Relaxed structures from a DFT study of these cases:
- MoO2Cl2 adsorbed on a full inhibitor layer of (dimethylamino)trimethylsilane (bound by SiMe3(NMe2) + H* → SiC3H9* + C2H7N; 2.7 per nm²) on amorphous MoO3 with 4.1 OH per nm² (a model of molybdenum's native oxide)
- the reaction O-H* + MoO2Cl2 → O-MoO2Cl* + HCl at a full inhibitor layer of (dimethylamino)trimethylsilane (bound by SiMe3(NMe2) + H* → SiC3H9* + C2H7N; 2.7 per nm²) on amorphous MoO3 with 4.1 OH per nm² (a model of molybdenum's native oxide)
- the reaction O-[C3H9Si]* + MoO2Cl2 → O-MoOCl2(O[C3H9Si])* at a full inhibitor layer of (dimethylamino)trimethylsilane (bound by SiMe3(NMe2) + H* → SiC3H9* + C2H7N; 2.7 per nm²) on amorphous MoO3 with 4.1 OH per nm² (a model of molybdenum's native oxide)
- MoO2Cl2 adsorbed on a full inhibitor layer of (dimethylamino)trimethylsilane (bound by SiMe3(NMe2) + H* → SiC3H9* + C2H7N; 2.7 per nm²), less one molecule per cell, on amorphous MoO3 with 4.1 OH per nm² (a model of molybdenum's native oxide)
- the reaction O-H* + MoO2Cl2 → O-MoO2Cl* + HCl at a full inhibitor layer of (dimethylamino)trimethylsilane (bound by SiMe3(NMe2) + H* → SiC3H9* + C2H7N; 2.7 per nm²), less one molecule per cell, on amorphous MoO3 with 4.1 OH per nm² (a model of molybdenum's native oxide)
- the reaction O-[C3H9Si]* + MoO2Cl2 → O-MoOCl2(O[C3H9Si])* at a full inhibitor layer of (dimethylamino)trimethylsilane (bound by SiMe3(NMe2) + H* → SiC3H9* + C2H7N; 2.7 per nm²), less one molecule per cell, on amorphous MoO3 with 4.1 OH per nm² (a model of molybdenum's native oxide)

They can include metastable forms and reference structures, such as a clean host or a free molecule. Learned potentials proposed many of the starting structures, and made any amorphous part.

A slab (C12Cl2H38Mo25O77Si4), relaxed in r2SCAN+rVV10 with the first 43 atoms held:
158
Lattice="13 0 0 -6.5 11.2583 0 0 0 30" pbc="T T F"
O -2.151 4.494 6
O -0.95 9.185 7.229
O 8.567 1.091 7.396
Mo -2.117 4.834 7.626
O -1.539 6.527 7.747
O 6.435 5.624 7.984
O 9.152 5.327 8.115
O -0.499 4.087 8.322
O 10.257 3.019 8.43
O 5.813 8.746 8.506
O 2.169 2.164 8.592
O 3.189 4.625 8.637
Mo -1.074 8.255 8.609
O 0.763 7.199 8.722
Mo 8.963 1.84 8.828
O 2.924 8.847 8.979
O 7.749 3.328 9.081
Mo 7.602 5.463 9.164
O -2.623 8.65 9.317
O 4.824 2.537 9.488
Mo 2.947 3.269 9.6
O 0.022 9.267 9.84
O 9.829 0.616 9.915
O -0.38 1.605 9.937
O 7.693 7.056 9.885
Mo 1.635 8.255 9.87
Mo -0.291 3.282 9.985
O -5.095 9.765 10.029
O 7.378 1.193 10.089
Mo 6.277 8.704 10.109
O -2.503 11.09 10.23
Mo 6.331 2.698 10.397
O 1.331 3.843 10.587
O 6.424 4.612 10.554
O -1.199 6.78 10.633
O 5.244 7.024 10.683
O 5.21 9.742 10.908
Mo -3.538 9.984 10.949
O 9.081 5.018 10.977
O -1.529 3.874 11.064
O 2.178 7.141 11.236
O 3.85 4.557 11.278
O 2.118 9.838 11.312
O 3.007 2.065 11.444
Mo 9.002 0.262 11.624
O 9.059 2.454 11.704
Mo 4.91 5.755 11.878
O -2.643 8.641 12.024
O 5.981 2.466 12.057
Mo 9.643 4.042 12.303
Mo -1.5 7.231 12.255
O 7.397 8.256 12.301
O -4.106 10.889 12.348
O 10.306 0.224 12.663
O 7.511 0.522 12.845
O 0.164 7.689 12.811
O 0.781 1.904 13.04
O 6.11 5.075 13.043
O -2.183 5.783 12.956
Mo 2.699 1.682 13.111
O 3.924 6.67 13.08
Mo 1.962 6.983 13.2
O 4.522 0.826 13.531
O 11.075 3.126 13.515
O 8.552 4.388 13.611
O 1.494 5.455 13.711
O 3.169 3.083 13.915
Mo 6.227 1.17 13.971
Mo 7.201 8.402 14.019
Mo -0.579 2.241 14.278
O 5.848 9.494 14.296
O -1.808 7.996 14.621
O 2.165 8.014 14.565
O 6.519 2.843 14.679
O 6.93 6.79 14.705
O 2.162 0.692 14.919
Mo 6.635 4.761 14.901
O -4.386 9.071 14.897
H 2.848 9.333 14.938
O 11.816 0.782 15.064
O 3.34 10.179 15.194
O 6.48 0.175 15.298
O 0.109 3.198 15.481
O 5.157 4.963 15.642
H 0.171 6.364 15.781
O -2.543 10.324 15.936
Mo -2.56 8.473 16.078
Mo 4.934 10.171 16.066
O 7.793 4.864 16.242
H 9.248 2.01 16.317
O 10.525 4.23 16.375
O -3.571 6.92 16.427
Mo -4.348 10.964 16.38
H 2.952 3.665 16.516
H 1.199 9.531 16.488
O -6.075 10.611 16.519
O 5.04 8.593 16.635
H 1.632 6.011 16.689
C 0.564 6.217 16.789
H 8.404 0.57 16.885
H 5.618 2.129 17.049
C 8.868 1.504 17.208
H 0.081 5.327 17.197
Mo 9.513 5.211 17.276
O -1.303 8.239 17.342
C 1.3 9.183 17.515
H 5.24 0.496 17.601
C 2.929 3.69 17.608
O -4.009 9.336 17.565
O 4.484 11.056 17.578
O 2.473 0.92 17.66
H 8.092 2.121 17.655
H -0.951 2.667 17.695
H 2.352 8.96 17.711
Si 0.245 7.698 17.845
C 5.223 1.551 17.886
H 1.9 3.882 17.918
H 3.564 4.515 17.941
H 6.736 7.361 18.071
H 0.996 10 18.175
Si 3.518 2.107 18.35
Si 10.246 1.095 18.385
C 11.614 2.327 18.637
O 8.689 4.225 18.557
O -2.35 5.926 18.577
H 5.901 1.682 18.731
O 6.083 4.405 18.882
H 8.052 6.563 18.965
C 7.365 7.411 18.961
Si -4.647 8.983 19.079
H 6.323 10.43 19.093
H -0.601 1.848 19.229
H -1.737 3.198 19.195
H -2.639 5.758 19.513
H 1.222 0.05 19.728
C 0.265 7.349 19.665
C -5.77 10.336 19.69
H 6.723 7.3 19.84
H -0.316 6.47 19.939
H -2.492 8.066 19.869
H 2.388 10.94 19.911
C 9.707 0.394 20.016
Mo 7.309 4.152 20.026
H 1.305 7.168 19.954
C 3.23 2.035 20.18
H -0.088 8.201 20.249
C -3.192 8.822 20.223
H -2.655 9.772 20.293
H 2.196 2.263 20.445
O 7.312 2.501 20.353
H 4.049 11.141 20.489
H 3.492 1.063 20.603
H 9.372 1.188 20.686
H 3.869 2.783 20.659
H 6.934 10.075 20.711
Cl 9.305 5.135 21.134
H -3.517 8.54 21.227
Cl 6.165 5.032 21.825

A slab (C12Cl2H38Mo25O77Si4), relaxed in r2SCAN+rVV10 with the first 43 atoms held:
158
Lattice="13 0 0 -6.5 11.2583 0 0 0 30" pbc="T T F"
O -2.151 4.494 6
O -0.95 9.185 7.229
O 8.567 1.091 7.396
Mo -2.117 4.834 7.626
O -1.539 6.527 7.747
O 6.435 5.624 7.984
O 9.152 5.327 8.115
O -0.499 4.087 8.322
O 10.257 3.019 8.43
O 5.813 8.746 8.506
O 2.169 2.164 8.592
O 3.189 4.625 8.637
Mo -1.074 8.255 8.609
O 0.763 7.199 8.722
Mo 8.963 1.84 8.828
O 2.924 8.847 8.979
O 7.749 3.328 9.081
Mo 7.602 5.463 9.164
O -2.623 8.65 9.317
O 4.824 2.537 9.488
Mo 2.947 3.269 9.6
O 0.022 9.267 9.84
O 9.829 0.616 9.915
O -0.38 1.605 9.937
O 7.693 7.056 9.885
Mo 1.635 8.255 9.87
Mo -0.291 3.282 9.985
O -5.095 9.765 10.029
O 7.378 1.193 10.089
Mo 6.277 8.704 10.109
O -2.503 11.09 10.23
Mo 6.331 2.698 10.397
O 1.331 3.843 10.587
O 6.424 4.612 10.554
O -1.199 6.78 10.633
O 5.244 7.024 10.683
O 5.21 9.742 10.908
Mo -3.538 9.984 10.949
O 9.081 5.018 10.977
O -1.529 3.874 11.064
O 2.178 7.141 11.236
O 3.85 4.557 11.278
O 2.118 9.838 11.312
O 3.005 2.069 11.457
Mo 9 0.262 11.622
O 9.051 2.457 11.712
Mo 4.907 5.757 11.878
O -2.643 8.641 12.027
O 5.974 2.462 12.054
Mo 9.645 4.045 12.303
Mo -1.499 7.233 12.254
O 7.398 8.259 12.312
O -4.101 10.886 12.352
O 10.301 0.228 12.665
O 7.499 0.51 12.831
O 0.161 7.695 12.815
O 0.777 1.881 13.049
O 6.116 5.079 13.033
O -2.176 5.784 12.957
Mo 2.699 1.677 13.121
O 3.921 6.669 13.082
Mo 1.959 6.982 13.199
O 4.521 0.833 13.546
O 11.075 3.121 13.512
O 8.562 4.408 13.613
O 1.488 5.452 13.705
O 3.15 3.08 13.932
Mo 6.236 1.164 13.971
Mo 7.194 8.403 14.03
Mo -0.584 2.234 14.28
O 5.845 9.502 14.301
O 6.581 2.84 14.645
O 2.16 8.007 14.569
O 6.903 6.792 14.711
O -1.819 7.996 14.653
O 2.162 0.694 14.948
Mo 6.636 4.754 14.889
O -4.395 9.063 14.919
H 2.837 9.322 14.936
O 11.803 0.785 15.079
O 3.329 10.17 15.19
O 6.501 0.162 15.29
O 0.107 3.2 15.475
O 5.146 4.91 15.621
H 0.129 6.405 15.772
O -2.556 10.329 15.967
Mo -2.574 8.48 16.105
Mo 4.919 10.165 16.068
H 4.548 2.286 16.205
O 7.776 4.875 16.242
H 9.241 2.07 16.28
O 10.519 4.266 16.371
Mo -4.367 10.97 16.411
O -3.593 6.932 16.471
H 1.186 9.539 16.496
O -6.09 10.607 16.525
H 1.616 6.062 16.64
O 5.031 8.589 16.638
H 8.477 0.557 16.762
C 0.548 6.247 16.768
C 8.868 1.505 17.138
H 2.133 3.83 17.083
C 4.889 2.087 17.226
H 0.09 5.344 17.174
H 5.368 1.108 17.256
Mo 9.491 5.214 17.29
O -1.321 8.243 17.374
H 5.619 2.853 17.488
C 1.284 9.199 17.526
H 8.038 2.047 17.586
H -0.934 2.652 17.642
O -4.02 9.353 17.599
O 4.462 11.048 17.58
O 2.406 0.926 17.707
H 2.336 8.981 17.727
Si 0.235 7.709 17.851
H 6.864 7.257 18.029
C 2.453 3.729 18.122
H 0.975 10.02 18.179
Si 10.228 1.12 18.344
Si 3.417 2.172 18.332
H 3.092 4.583 18.367
O 8.657 4.173 18.52
C 11.617 2.331 18.582
O -2.395 5.895 18.632
H 1.566 3.761 18.757
O 6.054 4.6 18.919
C 7.39 7.382 18.977
H -1.719 3.216 19.129
H 8.089 6.555 19.117
Si -4.665 8.978 19.106
H 6.273 10.375 19.107
H -0.613 1.843 19.187
H -2.674 5.669 19.555
H 1.149 0.037 19.73
C 0.266 7.329 19.665
C -5.818 10.311 19.706
H 6.652 7.302 19.779
H -0.32 6.449 19.924
H 1.306 7.137 19.947
H -2.5 8.093 19.887
H 2.303 11.078 19.918
C 9.674 0.472 19.993
O 7.121 2.343 19.969
Mo 7.254 4.022 19.966
C 3.747 1.719 20.097
H 4.393 0.843 20.174
H -0.081 8.173 20.264
C -3.228 8.809 20.27
H -2.721 9.765 20.419
H 3.991 11.168 20.453
H 2.825 1.526 20.649
H 4.261 2.547 20.593
H 9.415 1.295 20.661
H 6.891 10.056 20.73
Cl 9.263 4.865 21.14
H -3.569 8.452 21.246
Cl 6.181 4.584 21.931

A slab (C12ClH37Mo25O77Si4), relaxed in r2SCAN+rVV10 with the first 43 atoms held:
156
Lattice="13 0 0 -6.5 11.2583 0 0 0 30" pbc="T T F"
O -2.151 4.494 6
O -0.95 9.185 7.229
O 8.567 1.091 7.396
Mo -2.117 4.834 7.626
O -1.539 6.527 7.747
O 6.435 5.624 7.984
O 9.152 5.327 8.115
O -0.499 4.087 8.322
O 10.257 3.019 8.43
O 5.813 8.746 8.506
O 2.169 2.164 8.592
O 3.189 4.625 8.637
Mo -1.074 8.255 8.609
O 0.763 7.199 8.722
Mo 8.963 1.84 8.828
O 2.924 8.847 8.979
O 7.749 3.328 9.081
Mo 7.602 5.463 9.164
O -2.623 8.65 9.317
O 4.824 2.537 9.488
Mo 2.947 3.269 9.6
O 0.022 9.267 9.84
O 9.829 0.616 9.915
O -0.38 1.605 9.937
O 7.693 7.056 9.885
Mo 1.635 8.255 9.87
Mo -0.291 3.282 9.985
O -5.095 9.765 10.029
O 7.378 1.193 10.089
Mo 6.277 8.704 10.109
O -2.503 11.09 10.23
Mo 6.331 2.698 10.397
O 1.331 3.843 10.587
O 6.424 4.612 10.554
O -1.199 6.78 10.633
O 5.244 7.024 10.683
O 5.21 9.742 10.908
Mo -3.538 9.984 10.949
O 9.081 5.018 10.977
O -1.529 3.874 11.064
O 2.178 7.141 11.236
O 3.85 4.557 11.278
O 2.118 9.838 11.312
O 3.005 2.068 11.46
Mo 8.996 0.265 11.621
O 9.047 2.458 11.707
Mo 4.911 5.755 11.883
O -2.647 8.64 12.018
O 5.974 2.456 12.054
Mo 9.636 4.045 12.306
Mo -1.497 7.233 12.254
O 7.391 8.222 12.317
O -4.111 10.882 12.353
O 10.308 0.236 12.652
O 7.506 0.516 12.845
O 0.166 7.695 12.796
O 0.771 1.883 13.043
O 6.106 5.094 13.047
O -2.178 5.784 12.96
Mo 2.692 1.663 13.117
O 3.927 6.691 13.083
Mo 1.981 7.018 13.2
O 4.508 0.818 13.549
O 11.074 3.115 13.494
O 8.546 4.397 13.613
O 1.509 5.505 13.751
O 3.138 3.056 13.947
Mo 6.223 1.161 13.975
Mo 7.19 8.392 14.028
Mo -0.582 2.249 14.275
O 5.849 9.515 14.276
O 2.155 8.101 14.532
O -1.779 8.025 14.596
O 6.518 2.826 14.672
O 6.904 6.797 14.745
O 2.113 0.652 14.944
Mo 6.634 4.752 14.936
O -4.38 9.054 14.892
H 2.772 9.444 14.875
O 11.826 0.797 15.092
O 3.276 10.292 15.12
O 6.485 0.164 15.301
O 0.109 3.234 15.453
O 5.138 4.923 15.659
H 0.291 6.432 15.781
Mo 4.861 10.173 15.997
O -2.55 10.317 15.954
Mo -2.528 8.478 16.06
O 10.393 4.067 16.231
H 9.25 1.831 16.292
O 7.751 4.818 16.279
O -3.515 6.88 16.377
Mo -4.398 10.903 16.383
H 2.858 3.601 16.469
O 4.835 8.564 16.482
O 6.885 10.513 16.536
H 1.221 9.612 16.559
H 1.779 6.163 16.673
C 0.7 6.291 16.783
H 8.226 0.666 17.131
H 5.624 2.31 17.187
Mo 9.696 5.219 17.241
H 0.276 5.366 17.174
C 8.875 1.53 17.273
O -1.275 8.225 17.326
H 5.207 0.608 17.379
O -4.011 9.253 17.539
H -0.942 2.634 17.619
C 2.812 3.625 17.56
C 1.298 9.253 17.585
O 4.459 11.006 17.56
O 2.431 0.84 17.685
H 8.263 2.341 17.663
H 1.771 3.786 17.847
H 2.35 9.054 17.808
C 5.177 1.583 17.869
H 3.411 4.472 17.903
Si 0.279 7.731 17.856
H 7.282 6.636 18.005
H 6.1 7.905 18.139
H 0.952 10.051 18.246
Si 3.445 2.075 18.327
O -2.04 5.65 18.289
Si 10.288 1.063 18.385
C 11.673 2.286 18.579
C 6.965 7.467 18.637
O 8.624 4.492 18.727
H 5.807 1.53 18.76
Si -4.749 8.767 18.968
H -0.511 1.805 19.127
H 6.583 10.602 19.129
H -1.64 3.162 19.153
O 5.756 4.4 19.228
H 6.609 7.068 19.592
H -2.844 7.325 19.71
C 0.229 7.355 19.672
C -5.623 10.207 19.766
Mo 7.281 4.149 19.916
H -0.397 6.494 19.899
H 2.517 10.876 19.947
C 9.794 0.378 20.038
H 1.25 7.135 19.998
H -4.948 11.022 20.025
C -3.385 8.191 20.092
C 3.172 2.027 20.162
H -2.66 8.998 20.236
O 7.356 2.517 20.346
H -0.122 8.211 20.252
H 2.123 2.179 20.426
H 4.162 11.183 20.523
H 3.512 1.088 20.604
H 3.753 2.834 20.616
H 9.409 1.165 20.689
H 6.914 9.851 20.692
H -3.795 7.931 21.071
Cl 7.501 5.386 21.808

A slab (C12H38Mo24O75Si4), relaxed in r2SCAN+rVV10 with the first 43 atoms held:
153
Lattice="13 0 0 -6.5 11.2583 0 0 0 27.5" pbc="T T F"
O -2.151 4.494 6
O -0.95 9.185 7.229
O 8.567 1.091 7.396
Mo -2.117 4.834 7.626
O -1.539 6.527 7.747
O 6.435 5.624 7.984
O 9.152 5.327 8.115
O -0.499 4.087 8.322
O 10.257 3.019 8.43
O 5.813 8.746 8.506
O 2.169 2.164 8.592
O 3.189 4.625 8.637
Mo -1.074 8.255 8.609
O 0.763 7.199 8.722
Mo 8.963 1.84 8.828
O 2.924 8.847 8.979
O 7.749 3.328 9.081
Mo 7.602 5.463 9.164
O -2.623 8.65 9.317
O 4.824 2.537 9.488
Mo 2.947 3.269 9.6
O 0.022 9.267 9.84
O 9.829 0.616 9.915
O -0.38 1.605 9.937
O 7.693 7.056 9.885
Mo 1.635 8.255 9.87
Mo -0.291 3.282 9.985
O -5.095 9.765 10.029
O 7.378 1.193 10.089
Mo 6.277 8.704 10.109
O -2.503 11.09 10.23
Mo 6.331 2.698 10.397
O 1.331 3.843 10.587
O 6.424 4.612 10.554
O -1.199 6.78 10.633
O 5.244 7.024 10.683
O 5.21 9.742 10.907
Mo -3.538 9.984 10.949
O 9.081 5.018 10.977
O -1.529 3.874 11.064
O 2.178 7.141 11.236
O 3.85 4.557 11.278
O 2.118 9.838 11.312
O 3.021 2.075 11.477
Mo 8.999 0.259 11.622
O 9.049 2.456 11.7
Mo 4.913 5.754 11.887
O -2.692 8.606 11.989
O 5.975 2.45 12.052
Mo 9.669 4.034 12.276
Mo -1.497 7.241 12.258
O 7.272 8.263 12.315
O -4.098 10.889 12.355
O 10.306 0.224 12.658
O 0.173 7.735 12.768
O 7.509 0.506 12.852
O -2.143 5.768 12.946
O 0.795 1.903 13.042
Mo 2.717 1.662 13.136
O 6.093 5.066 13.076
O 3.92 6.677 13.078
Mo 1.97 7.072 13.208
O 11.115 3.077 13.444
O 4.526 0.813 13.571
O 8.619 4.408 13.616
O 1.484 5.594 13.847
Mo 6.243 1.164 13.987
O 3.163 3.056 13.966
Mo 7.141 8.379 14.043
Mo -0.555 2.24 14.27
O 5.732 9.351 14.436
O -1.797 8.074 14.491
O 2.191 8.202 14.486
O 6.562 2.843 14.637
O 7.025 6.736 14.738
O -4.431 9.111 14.814
Mo 6.734 4.757 14.917
H 2.849 9.547 14.929
O 2.117 0.666 14.969
O 11.933 0.758 15.045
O 3.336 10.372 15.232
O 6.513 0.212 15.345
O 0.113 3.27 15.454
H -0.697 4.774 15.697
O 5.32 4.932 15.783
O -1.358 5.465 15.925
Mo -2.501 8.326 16.033
O -2.575 10.256 15.974
O 10.227 3.195 16.141
O 7.999 4.71 16.182
H 1.214 6.463 16.153
O -3.506 6.857 16.207
Mo 4.891 10.252 16.178
Mo -4.342 10.825 16.345
O 6.901 10.455 16.544
Mo 9.994 4.829 16.565
H 4.255 2.831 16.676
H 1.31 9.779 16.728
O 4.743 8.71 16.821
H 5.417 1.521 16.992
C 1.23 6.448 17.241
O -1.17 8.107 17.24
H 6.536 7.218 17.341
H 8.628 1.704 17.367
C 4.794 2.288 17.458
O -4.009 9.098 17.475
O 10.965 0.026 17.61
H 0.8 5.5 17.571
H 2.278 6.483 17.555
O 2.448 0.707 17.729
C 1.226 9.496 17.777
H -0.886 2.774 17.879
H 5.457 3.001 17.956
Si 0.337 7.884 17.992
H 7.551 6.087 18.24
H 2.235 9.424 18.192
O 10.075 4.872 18.257
C 7.029 7.043 18.296
H 0.7 10.303 18.292
C 8.837 1.74 18.437
Si 3.622 1.505 18.652
Si 10.547 1.113 18.829
H 8.728 2.776 18.768
Si -4.81 8.413 18.779
C -1.051 2.326 18.86
H 8.093 1.131 18.954
H -1.732 10.621 19.003
H -0.14 1.792 19.142
H 2.139 3.429 19.057
H 6.241 6.954 19.051
H 6.386 10.105 19.074
H -2.91 6.98 19.442
H -1.224 3.128 19.58
C 4.453 0.18 19.659
C 2.705 2.74 19.689
C 7.243 9.765 19.656
C 0.013 7.553 19.793
H -0.599 6.66 19.937
C -3.512 7.747 19.931
H -5.134 10.634 19.877
H 5.343 0.578 20.154
H 3.408 3.329 20.283
H 0.973 7.382 20.289
H -0.478 8.39 20.291
H -2.849 8.531 20.299
H 3.306 10.556 20.344
C 10.476 0.157 20.427
H 2.006 2.258 20.375
H -2.704 11.025 20.426
H 6.868 9.372 20.605
H 4.955 11.059 20.748
H -3.995 7.28 20.794
H 10.079 0.806 21.213

A slab (C12Cl2H38Mo25O77Si4), relaxed in r2SCAN+rVV10 with the first 43 atoms held:
158
Lattice="13 0 0 -6.5 11.2583 0 0 0 30" pbc="T T F"
O -2.151 4.494 6
O -0.95 9.185 7.229
O 8.567 1.091 7.396
Mo -2.117 4.834 7.626
O -1.539 6.527 7.747
O 6.435 5.624 7.984
O 9.152 5.327 8.115
O -0.499 4.087 8.322
O 10.257 3.019 8.43
O 5.813 8.746 8.506
O 2.169 2.164 8.592
O 3.189 4.625 8.637
Mo -1.074 8.255 8.609
O 0.763 7.199 8.722
Mo 8.963 1.84 8.828
O 2.924 8.847 8.979
O 7.749 3.328 9.081
Mo 7.602 5.463 9.164
O -2.623 8.65 9.317
O 4.824 2.537 9.488
Mo 2.947 3.269 9.6
O 0.022 9.267 9.84
O 9.829 0.616 9.915
O -0.38 1.605 9.937
O 7.693 7.056 9.885
Mo 1.635 8.255 9.87
Mo -0.291 3.282 9.985
O -5.095 9.765 10.029
O 7.378 1.193 10.089
Mo 6.277 8.704 10.109
O -2.503 11.09 10.23
Mo 6.331 2.698 10.397
O 1.331 3.843 10.587
O 6.424 4.612 10.554
O -1.199 6.78 10.633
O 5.244 7.024 10.683
O 5.21 9.742 10.908
Mo -3.538 9.984 10.949
O 9.081 5.018 10.977
O -1.529 3.874 11.064
O 2.178 7.141 11.236
O 3.85 4.557 11.278
O 2.118 9.838 11.312
O 3.053 2.065 11.448
Mo 9.011 0.256 11.626
O 9.031 2.453 11.682
Mo 4.903 5.764 11.891
O -2.719 8.576 11.986
O 5.977 2.447 12.053
Mo 9.659 4.026 12.274
Mo -1.502 7.23 12.262
O 7.085 8.326 12.436
O -4.092 10.874 12.361
O 10.302 0.208 12.686
O 0.162 7.776 12.765
O 7.521 0.501 12.852
O 0.817 1.832 12.945
O -2.12 5.73 12.926
Mo 2.743 1.65 13.102
O 6.084 5.057 13.084
O 3.939 6.72 13.066
Mo 2.019 7.307 13.218
O 11.061 2.984 13.399
O 4.525 0.801 13.536
O 8.618 4.399 13.625
O 3.127 3.062 13.933
Mo 6.241 1.146 13.974
Mo -0.497 2.285 14.165
O 1.605 5.993 14.185
Mo 7.043 8.389 14.172
O 2.369 8.665 14.199
O -1.833 7.964 14.502
O 6.536 2.815 14.641
O 7.008 6.704 14.799
O -4.483 9.113 14.846
O 5.683 9.335 14.761
Mo 6.707 4.744 14.913
O 2.205 0.67 14.986
O 0.215 3.513 15.105
H 3.058 9.94 15.08
O 12.16 0.9 15.17
O 6.474 0.174 15.323
H -0.738 4.756 15.581
O 3.503 10.667 15.585
O 5.294 4.893 15.784
O -1.45 5.379 15.867
O -2.493 10.141 15.925
Mo -2.505 8.168 16.072
O 10.238 3.027 16.18
O 7.98 4.609 16.184
O -3.558 6.755 16.21
H 1.3 9.079 16.263
Mo -4.17 10.804 16.328
Mo 9.957 4.669 16.542
H 1.199 5.882 16.528
Mo 5.089 10.536 16.499
O -5.952 10.516 16.668
H 5.08 2.313 16.931
H 8.545 0.936 17.114
O -1.185 7.909 17.276
H 7.71 2.471 17.366
H 6.479 7.274 17.359
C 1.369 9.057 17.352
O 4.816 9.116 17.357
H 3.81 3.409 17.469
O -3.917 9.01 17.465
H 6.863 0.95 17.638
C 1.014 6.018 17.594
H 2.418 8.906 17.618
O 2.735 0.619 17.725
C 7.822 1.455 17.748
H 1.053 10.032 17.72
O 11.364 0.531 17.821
Cl 0.416 2.494 17.804
C 4.58 2.713 17.815
H 0.351 5.225 17.942
Si 0.332 7.682 18.015
H 1.97 5.909 18.118
H 7.503 6.03 18.085
O 10.042 4.75 18.231
C 7.039 7.001 18.253
H 5.315 3.288 18.383
H -1.142 10.733 18.516
Si 3.784 1.371 18.81
Si -4.715 8.288 18.758
H 6.309 6.897 19.062
Mo 11.751 1.856 19.232
H -2.804 6.794 19.337
H 6.478 9.91 19.256
O 9.97 2.064 19.433
C -1.632 11.223 19.361
Si 8.384 1.493 19.505
C 7.426 9.632 19.715
H 2.742 10.463 19.739
H -4.969 10.535 19.806
C -3.43 7.515 19.861
C 0.073 7.802 19.852
H -2.259 10.478 19.857
H 2.27 2.945 19.986
H 5.628 0.285 20.075
H 7.564 3.734 20.068
H -0.434 8.723 20.143
H -0.503 6.957 20.232
C 2.84 2.055 20.254
H 1.053 7.788 20.34
H -2.786 8.265 20.325
C 2.06 11.089 20.32
O 12.311 0.79 20.38
Cl -0.81 3.799 20.409
H 1.116 10.552 20.405
C 7.492 2.752 20.542
H 2.15 1.327 20.685
H 6.433 2.506 20.655
H -3.939 6.975 20.665
H 7.206 9.28 20.727
H 3.552 2.335 21.037
H 2.478 11.202 21.323
H 7.93 2.823 21.539

A slab (C9Cl2H30Mo25O77Si3), relaxed in r2SCAN+rVV10 with the first 43 atoms held:
146
Lattice="13 0 0 -6.5 11.2583 0 0 0 30" pbc="T T F"
O -2.151 4.494 6
O -0.95 9.185 7.229
O 8.567 1.091 7.396
Mo -2.117 4.834 7.626
O -1.539 6.527 7.747
O 6.435 5.624 7.984
O 9.152 5.327 8.115
O -0.499 4.087 8.322
O 10.257 3.019 8.43
O 5.813 8.746 8.506
O 2.169 2.164 8.592
O 3.189 4.625 8.637
Mo -1.074 8.255 8.609
O 0.763 7.199 8.722
Mo 8.963 1.84 8.828
O 2.924 8.847 8.979
O 7.749 3.328 9.081
Mo 7.602 5.463 9.164
O -2.623 8.65 9.317
O 4.824 2.537 9.488
Mo 2.947 3.269 9.6
O 0.022 9.267 9.84
O 9.829 0.616 9.915
O -0.38 1.605 9.937
O 7.693 7.056 9.885
Mo 1.635 8.255 9.87
Mo -0.291 3.282 9.985
O -5.095 9.765 10.029
O 7.378 1.193 10.089
Mo 6.277 8.704 10.109
O -2.503 11.09 10.23
Mo 6.331 2.698 10.397
O 1.331 3.843 10.587
O 6.424 4.612 10.554
O -1.199 6.78 10.633
O 5.244 7.024 10.683
O 5.21 9.742 10.908
Mo -3.538 9.984 10.949
O 9.081 5.018 10.977
O -1.529 3.874 11.064
O 2.178 7.141 11.236
O 3.85 4.557 11.278
O 2.118 9.838 11.312
O 3.032 2.052 11.462
Mo 8.993 0.262 11.62
O 9.041 2.465 11.724
Mo 4.919 5.75 11.885
O 5.953 2.442 12.048
O -2.689 8.61 11.993
Mo 9.675 4.047 12.283
Mo -1.492 7.246 12.255
O 7.246 8.247 12.338
O -4.098 10.886 12.351
O 10.302 0.23 12.651
O 7.496 0.509 12.844
O 0.174 7.738 12.778
O -2.129 5.774 12.941
O 0.822 1.96 13.025
Mo 2.736 1.673 13.134
O 6.102 5.063 13.076
O 3.926 6.671 13.077
Mo 1.975 7.054 13.203
O 11.12 3.097 13.466
O 4.542 0.748 13.6
O 8.653 4.452 13.635
O 1.48 5.566 13.811
O 3.231 3.079 13.905
Mo 6.266 1.182 14.004
Mo 7.124 8.369 14.068
Mo -0.538 2.249 14.254
O -1.829 8.088 14.502
O 2.19 8.167 14.495
O 5.737 9.364 14.474
O 6.682 2.856 14.587
O 6.969 6.728 14.781
O -4.43 9.056 14.829
O 2.105 0.668 14.909
Mo 6.721 4.758 14.923
H 2.828 9.538 14.903
O 11.934 0.746 14.975
H -2.264 10.718 14.975
O 3.295 10.382 15.184
O 6.58 0.213 15.338
O 0.096 3.247 15.481
H -0.786 4.718 15.669
O 5.287 4.837 15.766
O -1.485 5.387 15.845
O -2.51 10.357 15.848
H 0.981 6.426 16.009
Mo -2.559 8.289 16.039
O 7.971 4.701 16.219
O -3.531 6.851 16.247
Mo 4.83 10.324 16.166
O 4.536 1.998 16.286
O 10.181 3.069 16.265
Mo -4.429 10.953 16.397
Mo 9.93 4.718 16.593
H 1.266 9.739 16.619
O 6.838 10.56 16.607
O 4.71 8.8 16.857
C 1.117 6.411 17.088
O -1.218 8.1 17.232
H 2.193 6.428 17.285
H 6.625 7.53 17.406
O -3.889 9.258 17.417
O 10.867 0.145 17.538
H 0.717 5.469 17.465
O 2.428 0.827 17.626
H 8.455 1.635 17.57
C 1.246 9.443 17.667
Si 0.328 7.858 17.922
Mo 4.436 2.22 17.955
H 2.279 9.31 18.002
H -0.976 2.789 18.174
H 0.799 10.262 18.234
O 5.792 3.134 18.324
O 10.061 4.868 18.273
H 7.6 6.339 18.272
C 7.13 7.321 18.349
C 8.742 1.72 18.62
Cl 2.778 3.621 18.601
Si -4.631 8.623 18.816
Si 10.449 1.039 18.913
H 8.683 2.775 18.895
Cl 4.919 0.323 19.136
C -1.17 2.263 19.11
H 6.354 7.261 19.118
H 8.007 1.175 19.217
H 6.768 10.502 19.155
H -0.25 1.751 19.403
H -2.784 7.074 19.371
C 0.122 7.505 19.733
C -5.416 10.049 19.718
H -1.408 3.008 19.873
H -0.511 6.636 19.917
C -3.289 7.903 19.868
H -4.686 10.828 19.948
H 1.116 7.278 20.132
H -2.551 8.657 20.142
H 3.16 10.309 20.157
H -0.276 8.352 20.292
C 3.901 11.093 20.333
H 4.866 10.623 20.523
H 7.178 9.678 20.664
H -3.73 7.51 20.788
H 10.103 0.366 21.242
